Relaxed surfaces of MoCoB (Pnma)

Miller indices refer to the conventional cell with roughly a = 5.7 Å, b = 3.2 Å, c = 6.6 Å. A slab's termination, or an adsorbate's site, needn't be the most stable one. Unless it was free, the lattice is the bulk crystal's, which may come from another functional.

A (210) slab (16 B, 16 Co and 16 Mo atoms), relaxed in RPBE:
48
Lattice="6.6402 0 0 0 8.6994 0 0 0 22.3245" pbc="T T F"
B 5.82 2.265 7.43
B 4.14 6.615 7.43
Mo 4.52 4.346 7.641
Mo 5.44 8.695 7.641
Co 3.774 1.915 7.874
Co 6.186 6.265 7.874
Co 0.372 3.896 7.998
Co 2.948 8.245 7.998
Mo 1.146 1.454 8.376
B 2.42 3.455 8.386
Mo 2.174 5.803 8.376
B 0.9 7.804 8.386
B 4.151 0.428 9.469
B 5.809 4.778 9.469
Mo 5.498 2.424 9.719
Mo 4.463 6.773 9.719
Co 3.699 4.279 9.99
Co 6.261 8.629 9.99
Co 2.952 1.969 10.155
Co 0.368 6.318 10.155
Mo 1.16 3.845 10.482
Mo 2.16 8.194 10.482
B 0.838 1.484 10.694
B 2.482 5.833 10.694
B 4.158 2.866 11.63
B 5.802 7.216 11.63
Mo 4.48 0.505 11.843
Mo 5.48 4.855 11.843
Co 6.272 2.381 12.17
Co 3.688 6.731 12.17
Co 0.379 0.071 12.335
Co 2.941 4.42 12.335
Mo 2.178 1.926 12.605
Mo 1.143 6.276 12.605
B 0.831 3.921 12.855
B 2.489 8.271 12.855
B 5.74 0.895 13.938
Mo 4.466 2.896 13.949
B 4.22 5.245 13.938
Mo 5.494 7.246 13.949
Co 3.692 0.454 14.326
Co 6.268 4.804 14.326
Co 0.454 2.435 14.45
Co 2.866 6.784 14.45
Mo 1.2 0.004 14.684
Mo 2.12 4.354 14.684
B 2.5 2.084 14.894
B 0.82 6.434 14.894

A (210) slab with N added as an adsorbate (16 B, 16 Co, 16 Mo and 1 N atoms), relaxed in RPBE with the first 26 atoms held:
49
Lattice="6.6402 0 0 0 8.6994 0 0 0 22.3245" pbc="T T F"
B 5.82 2.265 6.18
B 4.14 6.615 6.18
Mo 4.52 4.346 6.391
Mo 5.44 8.695 6.391
Co 3.774 1.915 6.624
Co 6.186 6.265 6.624
Co 0.372 3.896 6.748
Co 2.948 8.245 6.748
Mo 1.146 1.454 7.126
B 2.42 3.455 7.136
Mo 2.174 5.803 7.126
B 0.9 7.804 7.136
B 4.151 0.428 8.219
B 5.809 4.778 8.219
Mo 5.498 2.424 8.469
Mo 4.463 6.773 8.469
Co 3.699 4.279 8.74
Co 6.261 8.629 8.74
Co 2.952 1.969 8.905
Co 0.368 6.318 8.905
Mo 1.16 3.845 9.232
Mo 2.16 8.194 9.232
B 0.838 1.484 9.444
B 2.482 5.833 9.444
B 4.158 2.866 10.38
B 5.802 7.216 10.38
Mo 4.481 0.522 10.598
Mo 5.488 4.843 10.577
Co 6.282 2.382 10.907
Co 3.684 6.72 10.926
Co 0.377 0.069 11.082
Co 2.932 4.394 11.101
Mo 1.139 6.273 11.338
Mo 2.182 1.921 11.369
B 0.852 3.918 11.612
B 2.484 8.266 11.585
B 4.225 5.289 12.57
B 5.744 0.915 12.668
Mo 5.493 7.251 12.69
Mo 4.478 2.923 12.775
Co 3.699 0.38 13.038
Co 6.294 4.816 13.051
Co 0.431 2.443 13.182
Co 2.845 6.758 13.198
Mo 1.191 8.683 13.422
Mo 2.12 4.427 13.526
B 0.796 6.443 13.645
B 2.458 1.934 13.831
N 3.226 3.015 14.402

A (210) slab with N added as an adsorbate (16 B, 16 Co, 16 Mo and 1 N atoms), relaxed in RPBE with the first 26 atoms held:
49
Lattice="6.6402 0 0 0 8.6994 0 0 0 22.3245" pbc="T T F"
B 5.82 2.265 6.18
B 4.14 6.615 6.18
Mo 4.52 4.346 6.391
Mo 5.44 8.695 6.391
Co 3.774 1.915 6.624
Co 6.186 6.265 6.624
Co 0.372 3.896 6.748
Co 2.948 8.245 6.748
Mo 1.146 1.454 7.126
B 2.42 3.455 7.136
Mo 2.174 5.803 7.126
B 0.9 7.804 7.136
B 4.151 0.428 8.219
B 5.809 4.778 8.219
Mo 5.498 2.424 8.469
Mo 4.463 6.773 8.469
Co 3.699 4.279 8.74
Co 6.261 8.629 8.74
Co 2.952 1.969 8.905
Co 0.368 6.318 8.905
Mo 1.16 3.845 9.232
Mo 2.16 8.194 9.232
B 0.838 1.484 9.444
B 2.482 5.833 9.444
B 4.158 2.866 10.38
B 5.802 7.216 10.38
Mo 4.479 0.504 10.583
Mo 5.484 4.858 10.574
Co 6.274 2.382 10.929
Co 3.686 6.72 10.92
Co 0.386 0.063 11.078
Co 2.937 4.413 11.09
Mo 2.174 1.911 11.343
Mo 1.143 6.275 11.372
B 0.858 3.927 11.596
B 2.491 8.25 11.636
B 4.161 5.273 12.592
B 5.741 0.906 12.653
Mo 4.455 2.887 12.687
Mo 5.52 7.268 12.698
Co 6.195 4.75 13.001
Co 3.692 0.465 13.065
Co 0.469 2.437 13.208
Co 2.943 6.837 13.248
Mo 1.185 0.096 13.459
Mo 2.108 4.347 13.506
B 2.509 2.073 13.648
B 0.657 6.415 13.818
N 1.828 6.049 14.548

A (112) slab (16 B, 16 Co and 16 Mo atoms), relaxed in RPBE:
48
Lattice="6.6247 0 0 3.1995 8.7319 0 0 0 22.252" pbc="T T F"
Co 6.916 8.22 7.424
B 5.675 6.458 7.513
B 1.637 4.312 7.56
Mo 3.491 5.819 7.78
Mo 5.369 1.365 7.881
Co 1.216 2.361 7.872
Co 3.456 3.333 7.93
Mo 5.946 4.177 8.099
B 3.061 1.313 8.214
Mo 4.554 8.401 8.229
Co 7.605 6.118 8.321
B 8.888 7.835 8.323
Co 5.409 6.305 9.524
B 6.691 2.416 9.565
B 4.17 4.612 9.59
Mo 1.848 4.003 9.836
Mo 7.062 8.258 9.91
Co 6.303 0.427 10.032
Co 1.94 1.43 10.029
Mo 4.376 2.278 10.127
Mo 2.927 6.569 10.278
B 7.26 5.99 10.493
B 4.747 8.147 10.533
Co 6.054 4.261 10.631
Co 3.77 4.471 11.622
B 5.077 0.585 11.719
B 2.564 2.742 11.759
Mo 6.897 2.163 11.974
Mo 5.448 6.454 12.125
Co 7.884 7.302 12.223
Co 3.521 8.305 12.22
Mo 2.762 0.473 12.342
Mo 7.976 4.729 12.416
Co 4.416 2.427 12.728
B 5.655 4.12 12.662
B 3.133 6.316 12.687
B 0.937 0.897 13.929
Co 2.22 2.614 13.931
Mo 5.27 0.331 14.023
B 6.764 7.419 14.038
Mo 3.879 4.555 14.153
Co 6.368 5.399 14.322
Co 8.608 6.371 14.38
Mo 4.455 7.367 14.371
Mo 6.333 2.913 14.472
B 4.149 2.274 14.739
B 8.188 4.42 14.692
Co 2.908 0.512 14.828

A (112) slab with N added as an adsorbate (16 B, 16 Co, 16 Mo and 1 N atoms), relaxed in RPBE with the first 24 atoms held:
49
Lattice="6.6247 0 0 3.1995 8.7319 0 0 0 22.252" pbc="T T F"
Co 6.916 8.22 6.174
B 1.637 4.312 6.31
B 5.675 6.458 6.263
Mo 3.491 5.819 6.53
Mo 5.369 1.365 6.631
Co 1.216 2.361 6.622
Co 3.456 3.333 6.68
Mo 5.946 4.177 6.849
B 3.061 1.313 6.964
Mo 4.554 8.401 6.979
Co 7.605 6.118 7.071
B 8.888 7.835 7.073
B 6.691 2.416 8.315
B 4.17 4.612 8.34
Co 5.409 6.305 8.274
Mo 1.848 4.003 8.586
Mo 7.062 8.258 8.66
Co 6.303 0.427 8.782
Co 1.94 1.43 8.779
Mo 4.376 2.278 8.877
Mo 2.927 6.569 9.028
B 7.26 5.99 9.243
B 4.747 8.147 9.283
Co 6.054 4.261 9.381
Co 3.773 4.46 10.378
B 5.086 0.583 10.481
B 2.556 2.74 10.513
Mo 6.886 2.168 10.73
Mo 5.444 6.452 10.863
Co 3.543 8.321 10.946
Co 7.892 7.3 10.95
Mo 2.783 0.476 11.103
Mo 7.965 4.726 11.162
B 5.653 4.106 11.436
B 3.118 6.352 11.431
Co 4.411 2.403 11.499
B 0.969 0.936 12.658
Co 2.165 2.642 12.657
B 6.765 7.426 12.741
Mo 5.378 0.224 12.826
Mo 3.852 4.637 12.874
Co 6.355 5.393 13.063
Co 8.597 6.367 13.124
Mo 4.485 7.414 13.1
Mo 6.239 2.899 13.318
B 8.125 4.4 13.437
Co 2.954 0.507 13.624
B 3.956 2.488 13.601
N 4.835 1.545 14.244

A (112) slab with N added as an adsorbate (16 B, 16 Co, 16 Mo and 1 N atoms), relaxed in RPBE with the first 24 atoms held:
49
Lattice="6.6247 0 0 3.1995 8.7319 0 0 0 22.252" pbc="T T F"
Co 6.916 8.22 6.174
B 1.637 4.312 6.31
B 5.675 6.458 6.263
Mo 3.491 5.819 6.53
Mo 5.369 1.365 6.631
Co 1.216 2.361 6.622
Co 3.456 3.333 6.68
Mo 5.946 4.177 6.849
B 3.061 1.313 6.964
Mo 4.554 8.401 6.979
Co 7.605 6.118 7.071
B 8.888 7.835 7.073
B 6.691 2.416 8.315
B 4.17 4.612 8.34
Co 5.409 6.305 8.274
Mo 1.848 4.003 8.586
Mo 7.062 8.258 8.66
Co 6.303 0.427 8.782
Co 1.94 1.43 8.779
Mo 4.376 2.278 8.877
Mo 2.927 6.569 9.028
B 7.26 5.99 9.243
B 4.747 8.147 9.283
Co 6.054 4.261 9.381
Co 3.77 4.48 10.362
B 5.079 0.599 10.464
B 2.563 2.76 10.517
Mo 6.893 2.166 10.722
Mo 5.459 6.429 10.875
Co 7.9 7.319 10.948
Co 3.536 8.3 10.957
Mo 2.76 0.471 11.094
Mo 7.962 4.734 11.181
B 5.634 4.128 11.427
Co 4.412 2.43 11.479
B 3.14 6.319 11.463
B 0.943 0.916 12.695
Co 2.191 2.602 12.67
B 6.766 7.442 12.696
Mo 5.305 0.32 12.754
Mo 3.827 4.521 12.974
Co 8.549 6.404 13.112
Mo 6.345 2.893 13.205
Co 6.321 5.436 13.199
Mo 4.489 7.367 13.191
B 8.13 4.414 13.435
B 4.13 2.222 13.468
Co 2.906 0.507 13.58
N 4.714 5.691 14.191

A (112) slab with N added as an adsorbate (16 B, 16 Co, 16 Mo and 1 N atoms), relaxed in RPBE with the first 24 atoms held:
49
Lattice="6.6247 0 0 3.1995 8.7319 0 0 0 22.252" pbc="T T F"
Co 6.916 8.22 6.174
B 1.637 4.312 6.31
B 5.675 6.458 6.263
Mo 3.491 5.819 6.53
Mo 5.369 1.365 6.631
Co 1.216 2.361 6.622
Co 3.456 3.333 6.68
Mo 5.946 4.177 6.849
B 3.061 1.313 6.964
Mo 4.554 8.401 6.979
Co 7.605 6.118 7.071
B 8.888 7.835 7.073
B 6.691 2.416 8.315
B 4.17 4.612 8.34
Co 5.409 6.305 8.274
Mo 1.848 4.003 8.586
Mo 7.062 8.258 8.66
Co 6.303 0.427 8.782
Co 1.94 1.43 8.779
Mo 4.376 2.278 8.877
Mo 2.927 6.569 9.028
B 7.26 5.99 9.243
B 4.747 8.147 9.283
Co 6.054 4.261 9.381
Co 3.772 4.483 10.377
B 5.078 0.584 10.472
B 2.569 2.743 10.498
Mo 6.896 2.161 10.72
Mo 5.438 6.448 10.874
Co 7.893 7.288 10.997
Co 3.526 8.307 10.959
Mo 2.774 0.467 11.084
Mo 7.976 4.729 11.167
B 5.633 4.124 11.417
B 3.116 6.326 11.437
Co 4.415 2.424 11.462
B 0.944 0.939 12.679
Co 2.217 2.619 12.658
Mo 5.28 0.338 12.762
B 6.758 7.421 12.768
Mo 3.856 4.542 12.988
Co 6.393 5.398 13.04
Mo 6.316 2.892 13.212
Co 8.64 6.343 13.228
Mo 4.447 7.422 13.174
B 8.096 4.359 13.415
B 4.133 2.245 13.471
Co 2.904 0.518 13.564
N 3.67 6.054 14.241
